Relaxed structures from a DFT study of an O vacancy near the interface of monoclinic HfO2(001) on amorphous SiO2

They can include metastable forms and reference structures, such as a clean host or a free molecule. Learned potentials proposed many of the starting structures, and made any amorphous part.

A periodic cell (Hf100O355Si78, charge +1, net moment 1 μB), relaxed in HSE06:
533
Lattice="11.5873 11.5557 0 -11.3424 11.5557 0 0 0 26.6217" pbc="T T T"
O -0.952 1.822 0.122
O 0.543 4.076 0.061
O 2.887 8.585 0.107
O -3.509 8.823 0.111
O 7.918 8.807 0.11
O -8.003 11.315 0.106
O 3.439 11.309 0.082
O -0.843 13.388 0.11
O 0.659 15.636 0.058
O 3.003 20.198 0.097
O 1.149 6.75 0.206
O 1.305 18.293 0.216
O -5.186 15.693 0.298
O 6.282 15.697 0.305
O -1.794 5.303 0.535
O 0.609 9.332 0.506
O 2.91 13.843 0.518
O -8.521 13.859 0.503
O -1.694 16.853 0.532
O 0.716 20.865 0.527
O -3.879 11.79 0.628
O 7.58 11.795 0.642
Hf -5.761 11.352 0.654
Hf 5.688 11.405 0.684
O -5.999 7.005 0.765
Hf 3.674 18.337 0.948
O 5.344 6.931 0.968
Hf -1.456 9.02 0.983
Hf -1.35 20.568 0.982
Hf 3.417 6.817 1.073
Hf 0.801 2.225 1.23
Hf -3.708 4.487 1.242
Hf 0.91 13.797 1.222
Hf -3.578 16.045 1.238
Hf -2.213 12.344 1.406
Hf 9.249 12.344 1.414
Hf -6.551 14.661 1.356
Hf 4.847 14.749 1.388
Hf 0.125 5.571 1.577
Hf -9.055 10.091 1.561
Hf 2.41 10.126 1.563
Hf 0.259 17.146 1.592
Hf -4.633 7.977 1.681
Hf 6.798 7.976 1.686
O -10.132 11.876 1.782
O 1.323 11.878 1.788
O -3.031 14.245 1.809
O 8.444 14.246 1.808
O 3.741 16.459 1.76
O -5.61 9.715 1.886
O 5.835 9.715 1.882
O -0.781 7.361 2.022
O -0.713 18.912 2.011
O -5.869 12.991 2.343
O -1.332 10.695 2.401
O 10.135 10.693 2.408
O 5.606 13.016 2.368
O -3.694 6.165 2.462
O 1.037 15.336 2.547
O -3.603 17.713 2.459
O 0.938 3.783 2.554
O -8.174 8.359 2.573
O 3.277 8.406 2.599
O -0.628 1.753 2.741
O 1.896 6.219 2.698
O -2.827 8.663 2.717
O 8.603 8.669 2.717
O -0.517 13.308 2.739
O -7.602 10.967 2.791
O 3.868 10.985 2.779
O -5.045 15.564 2.809
O 6.437 15.584 2.821
O 1.804 17.83 2.827
O -1.094 5.126 3.237
O 3.674 14.416 3.228
O -7.765 14.474 3.161
O -1.011 16.678 3.234
O 1.244 9.746 3.273
O -3.192 12.121 3.284
O 8.286 12.128 3.295
O 1.381 21.302 3.282
O -5.562 7.582 3.495
O 5.943 7.621 3.551
Hf -1.957 6.974 3.716
Hf -11.123 11.557 3.66
Hf 0.339 11.571 3.663
Hf -4.174 13.859 3.696
Hf 7.264 13.85 3.688
Hf 2.751 16.181 3.7
Hf -1.846 18.531 3.714
Hf 2.586 4.572 3.794
Hf -6.623 9.352 3.75
Hf 4.856 9.369 3.761
Hf -7.37 12.622 4.019
Hf 4.097 12.622 4.038
Hf 1.783 7.952 4.145
Hf -2.793 10.307 4.1
Hf 8.673 10.304 4.104
Hf 1.897 19.489 4.14
Hf -0.622 3.343 4.17
Hf -5.14 5.69 4.182
Hf -0.472 14.918 4.161
Hf -5.024 17.247 4.168
O 4.31 5.409 4.426
O 6.66 10.077 4.449
O -9.399 12.38 4.396
O 2.064 12.35 4.414
O -2.608 3.051 4.505
O -4.802 10.032 4.455
O -2.479 14.602 4.507
O 4.452 16.951 4.481
O -0.208 7.538 4.566
O -0.114 19.121 4.567
O -0.915 10.559 5.047
O -5.484 12.887 5.018
O 5.989 12.884 5.04
O 1.295 3.633 5.124
O -3.235 5.937 5.116
O 10.553 10.562 5.051
O 1.436 15.201 5.104
O -3.125 17.494 5.114
O -7.811 8.261 5.162
O 3.65 8.253 5.163
O -0.302 1.47 5.342
O -7.082 10.743 5.341
O -0.183 13.029 5.337
O 2.055 6.071 5.393
O -2.487 8.384 5.365
O 4.384 10.729 5.352
O -4.732 15.344 5.375
O 6.733 15.341 5.386
O 2.199 17.64 5.416
O -2.387 19.949 5.369
O 1.376 8.978 5.904
O -3.18 11.306 5.917
O 8.289 11.296 5.932
O -7.75 13.645 5.862
O 3.722 13.608 5.905
O 1.492 20.528 5.924
O -0.968 4.383 5.964
O -0.839 15.944 5.958
O -5.498 6.592 6.053
O 5.953 6.568 6.054
Hf 1.599 1.735 6.298
Hf -0.604 8.627 6.344
Hf -5.177 10.964 6.294
Hf 6.291 10.973 6.302
Hf 1.721 13.3 6.291
Hf -2.855 15.621 6.349
Hf -0.486 20.179 6.346
Hf -2.985 4.061 6.357
Hf 3.932 6.37 6.375
Hf 4.059 17.916 6.381
Hf -8.35 9.657 6.748
Hf -1.435 11.982 6.715
Hf 10.03 11.976 6.722
Hf -6.019 14.316 6.712
Hf 5.444 14.315 6.725
Hf 0.759 5.074 6.816
Hf -3.758 7.352 6.795
Hf 3.118 9.666 6.756
Hf 0.901 16.627 6.794
Hf -3.644 18.907 6.789
O 2.142 11.45 7.042
O -9.317 11.451 7.036
O 4.354 4.535 7.118
O -4.744 9.128 7.096
O 6.705 9.122 7.088
O -2.372 13.797 7.128
O 9.093 13.794 7.131
O 4.493 16.094 7.144
O -0.143 6.867 7.242
O -0.024 18.416 7.236
O -0.581 10.279 7.639
O -5.136 12.61 7.645
O -0.459 21.834 7.647
O 1.647 3.355 7.715
O 6.333 12.609 7.661
O 1.775 14.913 7.714
O -2.889 5.659 7.771
O -7.459 7.96 7.766
O 4.003 7.957 7.763
O -2.77 17.214 7.765
O -6.674 10.52 7.926
O 4.788 10.521 7.934
O 0.229 12.846 7.948
O 0.11 1.287 7.951
O 2.449 5.92 8.029
O -2.107 8.197 8.028
O -4.324 15.184 7.984
O 7.147 15.183 7.995
O 2.575 17.474 8.039
O -1.99 19.75 8.027
O 2.009 9.302 8.501
O -2.514 11.641 8.512
O 8.954 11.64 8.522
O -7.069 13.987 8.519
O 4.405 13.991 8.539
O 2.14 20.862 8.506
O -0.308 4.713 8.625
O -0.184 16.267 8.616
O -4.791 7.039 8.678
O 6.671 7.04 8.674
Hf -5.795 8.808 8.941
Hf 5.671 8.808 8.943
Hf -10.373 11.111 8.881
Hf 1.091 11.117 8.879
Hf -3.431 13.431 8.9
Hf 8.036 13.429 8.908
Hf 3.324 4.209 8.97
Hf 3.447 15.766 8.978
Hf -1.238 6.521 9.079
Hf -1.11 18.07 9.07
Hf -6.641 12.155 9.283
Hf 4.825 12.157 9.292
Hf 0.161 2.893 9.384
Hf -4.365 5.21 9.445
Hf -2.086 9.836 9.361
Hf 9.38 9.829 9.364
Hf 0.281 14.453 9.377
Hf -4.241 16.766 9.437
Hf 2.49 7.557 9.459
Hf 2.615 19.111 9.458
O -4.072 9.541 9.724
O 7.391 9.543 9.723
O -8.636 11.819 9.662
O 2.83 11.816 9.666
O -6.248 16.452 9.85
O -1.825 2.441 9.869
O 0.529 7.103 9.924
O -1.706 13.995 9.864
O 5.219 16.451 9.861
O 0.651 18.66 9.921
O -0.207 10.139 10.199
O -4.756 12.404 10.244
O -0.082 21.694 10.202
O 2.026 3.185 10.304
O 6.71 12.404 10.255
O 2.144 14.74 10.306
O -2.499 5.381 10.398
O -7.035 7.741 10.388
O 4.428 7.741 10.385
O -2.377 16.93 10.387
O 0.468 0.996 10.549
O -6.327 10.232 10.508
O 5.14 10.232 10.513
O 0.589 12.551 10.548
O -4.006 14.849 10.525
O 7.463 14.85 10.533
O 2.835 5.606 10.627
O 2.959 17.16 10.634
O -1.769 7.919 10.724
O -1.648 19.472 10.726
O 2.113 8.835 11.103
O -2.495 10.955 11.132
O 8.97 10.95 11.136
O -7.025 13.18 11.06
O 4.44 13.179 11.068
O 2.235 20.386 11.107
O -0.209 3.867 11.255
O -0.092 15.424 11.251
O -4.749 6.118 11.512
Hf -9.02 12.768 11.531
Hf 2.442 12.769 11.531
O -4.625 17.674 11.51
Hf -2.246 3.624 11.593
Hf 4.711 5.925 11.623
Hf -4.403 10.46 11.601
Hf 7.061 10.462 11.605
Hf -2.127 15.182 11.585
Hf 4.832 17.478 11.63
Hf 0.116 8.251 11.713
Hf 0.237 19.802 11.713
Hf -0.71 11.537 11.833
Hf 10.756 11.533 11.834
Hf -5.214 13.757 11.791
Hf 6.252 13.758 11.799
Hf -7.608 9.463 11.898
Hf 3.855 9.47 11.9
Hf 1.557 4.596 12.033
Hf 1.675 16.148 12.033
O -8.445 11.137 12.334
O 3.018 11.14 12.34
Hf -3.057 7.031 12.392
O -3.943 8.759 12.368
O 7.517 8.76 12.372
Hf -2.936 18.59 12.4
O -6.334 15.415 12.477
O 5.133 15.417 12.488
O 1.464 6.872 12.569
O 1.583 18.419 12.569
O -0.454 9.836 12.704
O -0.334 21.388 12.704
O 2.544 2.894 12.85
O -1.711 13.207 12.793
O 9.757 13.207 12.794
O 2.665 14.448 12.848
O -4.141 12.23 12.871
O 7.328 12.229 12.876
O -7.462 7.699 12.993
O 4.008 7.705 12.99
O -3.731 14.627 13.035
O 7.737 14.626 13.042
O -2.116 4.944 13.086
O -6.011 10.511 13.078
O 5.452 10.515 13.085
O -2.002 16.503 13.081
O -0.983 7.069 13.173
O -10.653 12.199 13.153
O 0.809 12.206 13.155
O -0.862 18.623 13.176
O 3.287 5.391 13.261
O 3.406 16.938 13.269
Si -7.341 14.671 13.542
Si 4.12 14.671 13.545
O 0.472 4.78 13.649
Si 2.718 6.883 13.585
O -6.566 13.159 13.598
O 4.903 13.163 13.597
Si -3.099 13.261 13.643
Si 8.371 13.26 13.647
O 0.586 16.328 13.646
Si 2.836 18.43 13.587
Si -0.879 5.581 13.937
Si -0.762 17.132 13.935
Si -6.314 11.608 14.231
Si 5.151 11.615 14.236
O 1.598 9.821 14.265
O 1.717 21.363 14.262
O -3.404 6.924 14.362
O -3.276 18.49 14.375
Si -10.647 11.267 14.465
Si 0.817 11.277 14.47
O -7.418 15.108 15.047
O 2.306 7.406 15.059
O -7.548 11.046 15.062
O -0.688 11.008 15.059
O 10.778 11.004 15.056
O 3.914 11.071 15.074
O 4.025 15.081 15.058
O 2.419 18.947 15.061
O -3.153 13.235 15.264
O 8.321 13.234 15.268
O -5.21 11.801 15.38
O 6.258 11.809 15.381
O -1.055 5.379 15.535
Si 1.615 8.797 15.534
O -0.941 16.924 15.531
Si 1.728 20.339 15.531
O -2.499 9.087 15.561
O 8.954 9.101 15.582
O -9.836 11.943 15.714
O 1.621 11.956 15.722
Si -3.25 7.649 15.776
Si -3.118 19.206 15.794
O 0.072 8.64 15.957
Si -1.115 9.759 16.013
O 0.183 20.187 15.952
Si -0.993 21.316 16.016
Si -4.456 12.933 16.234
Si 7.013 12.94 16.234
Si -8.57 11.105 16.294
Si 2.892 11.127 16.305
O -4.706 7.856 16.418
O -5.351 14.279 16.448
O 6.125 14.294 16.437
O 6.774 7.827 16.458
Si -6.739 15.129 16.499
Si 4.733 15.138 16.494
O -9.011 9.578 16.669
O 2.458 9.595 16.674
O 4.788 5.135 16.839
O 4.903 16.71 16.795
O -2.46 6.861 16.979
O -2.302 18.43 16.988
Si -1.223 5.832 17.075
Si -1.081 17.382 17.072
O -1.237 10.306 17.51
O 10.254 10.314 17.512
O -7.844 14.496 17.479
O 3.655 14.518 17.511
O 0.125 6.566 17.581
O -7.938 11.854 17.56
O 3.519 11.876 17.575
O 0.286 18.092 17.564
O -6.891 7.701 17.675
O 4.558 7.702 17.651
O -4.131 12.319 17.689
O 7.33 12.325 17.692
Si -5.381 8.307 17.796
Si 6.062 8.313 17.805
Si 4.18 6.149 17.95
O -5.143 9.891 17.889
O 6.302 9.9 17.863
Si 4.324 17.697 17.947
O 2.597 5.993 18.096
O 2.747 17.534 18.14
O -1.45 4.659 18.211
O -1.322 16.212 18.207
Si -8.29 13.226 18.351
Si 3.196 13.249 18.377
O 1.48 1.675 18.678
Si -4.429 11.08 18.719
Si 7.028 11.074 18.706
O 1.624 13.281 18.706
Si 1.187 6.362 18.769
Si 1.323 17.907 18.779
Si -1.4 10.583 19.076
Si 10.059 10.57 19.078
O -4.801 7.678 19.188
O 6.592 7.725 19.235
O 4.906 5.702 19.32
O 5.096 17.212 19.279
O -2.995 10.694 19.382
O 8.46 10.667 19.36
O -0.594 11.927 19.438
O 10.844 11.918 19.467
O 1.327 7.705 19.635
O 1.446 19.261 19.632
Si -0.752 4.363 19.676
O 0.653 5.167 19.714
O -7.393 13.278 19.672
O 4.101 13.285 19.696
Si -0.641 15.924 19.682
O 0.764 16.727 19.729
Si 0.377 1.45 19.845
O -0.714 9.386 19.93
O -5.515 11.399 19.868
O 5.952 11.387 19.865
Si 0.506 13.023 19.852
O -0.598 20.928 19.932
O -0.443 2.82 19.985
O -0.333 14.383 20.008
Si -5.315 6.423 20.063
Si 6.085 6.464 20.106
O -4.081 5.435 20.327
O -4.011 17.04 20.345
Si 0.73 8.912 20.497
O -9.647 10.113 20.457
O 1.825 10.115 20.456
Si 0.849 20.462 20.5
Si 4.945 12.338 20.682
Si -6.537 12.351 20.665
O -1.666 4.844 20.923
O -1.581 16.42 20.903
O -10.158 12.548 21.195
O 1.307 12.547 21.201
Si -3.13 4.988 21.55
O -5.978 6.817 21.499
O -7.664 11.549 21.547
O 3.805 11.539 21.549
O -5.536 13.317 21.467
O 5.957 13.259 21.523
Si -3.036 16.585 21.545
O 5.431 6.835 21.553
Si -9.267 11.231 21.58
Si 2.203 11.232 21.579
O 5.359 15.743 21.998
O 0.558 8.474 22.053
O 7.88 15.126 22.147
O -3.623 15.172 22.139
O -6.168 15.766 22.064
O 0.679 20.024 22.055
Si 6.378 14.543 22.377
Si -5.115 14.567 22.366
Si 5.025 5.717 22.649
Si 5.173 17.247 22.575
O -3.151 6.157 22.696
O -3.033 17.754 22.693
O -9.749 10.604 23.02
O 1.728 10.604 23.02
O 3.681 17.373 23.116
O 3.572 5.903 23.284
Si 0.764 9.33 23.404
Si 0.875 20.882 23.408
O -5.447 5.817 23.867
O -5.25 13.956 23.874
O 6.189 14.021 23.909
O -5.303 17.373 23.901
Si -4.048 6.576 23.99
O -0.664 9.804 23.969
Si -3.923 18.164 23.994
O -0.563 21.355 23.954
O -4.311 8.14 24.25
O 7.116 8.167 24.253
O -1.205 12.247 24.339
O 10.266 12.239 24.347
O -0.252 2.975 24.434
O 1.729 4.604 24.367
O -0.112 14.54 24.424
O 1.842 16.215 24.366
O -3.165 10.391 24.497
O 8.284 10.403 24.507
Si 3.231 5.088 24.647
O 1.365 8.409 24.595
O -7.787 12.917 24.587
O 3.657 12.98 24.59
Si 3.349 16.717 24.565
O 1.463 19.968 24.604
O -0.718 5.504 24.768
Si 9.813 10.749 24.808
Si -1.642 10.755 24.806
O -0.614 17.059 24.768
Si -6.5 13.908 24.867
Si 4.936 13.976 24.903
O -7.161 15.36 24.873
O 4.269 15.433 24.948
Si 0.34 4.337 25.069
Si 0.463 15.908 25.069
Si -0.367 1.6 25.221
Si -0.248 13.166 25.21
O -3.29 6.007 25.313
Si -4.162 9.382 25.287
Si 7.274 9.407 25.298
O -3.176 17.593 25.318
O -5.503 10.156 25.699
O 5.945 10.192 25.723
O -10.197 12.646 25.69
O 1.254 12.635 25.679
O 3.572 17.763 25.717
Si -1.753 6.212 25.779
Si -1.637 17.771 25.786
O 3.415 5.921 25.973
O -1.303 7.72 26.018
Si -8.562 12.635 25.982
Si 2.888 12.647 25.978
O -1.187 19.278 26.019
Si 1.364 8.224 26.188
Si 1.502 19.774 26.2
O 9.97 10.75 26.427
O -1.485 10.754 26.425
O -6.091 13.335 26.351
O 5.333 13.369 26.375
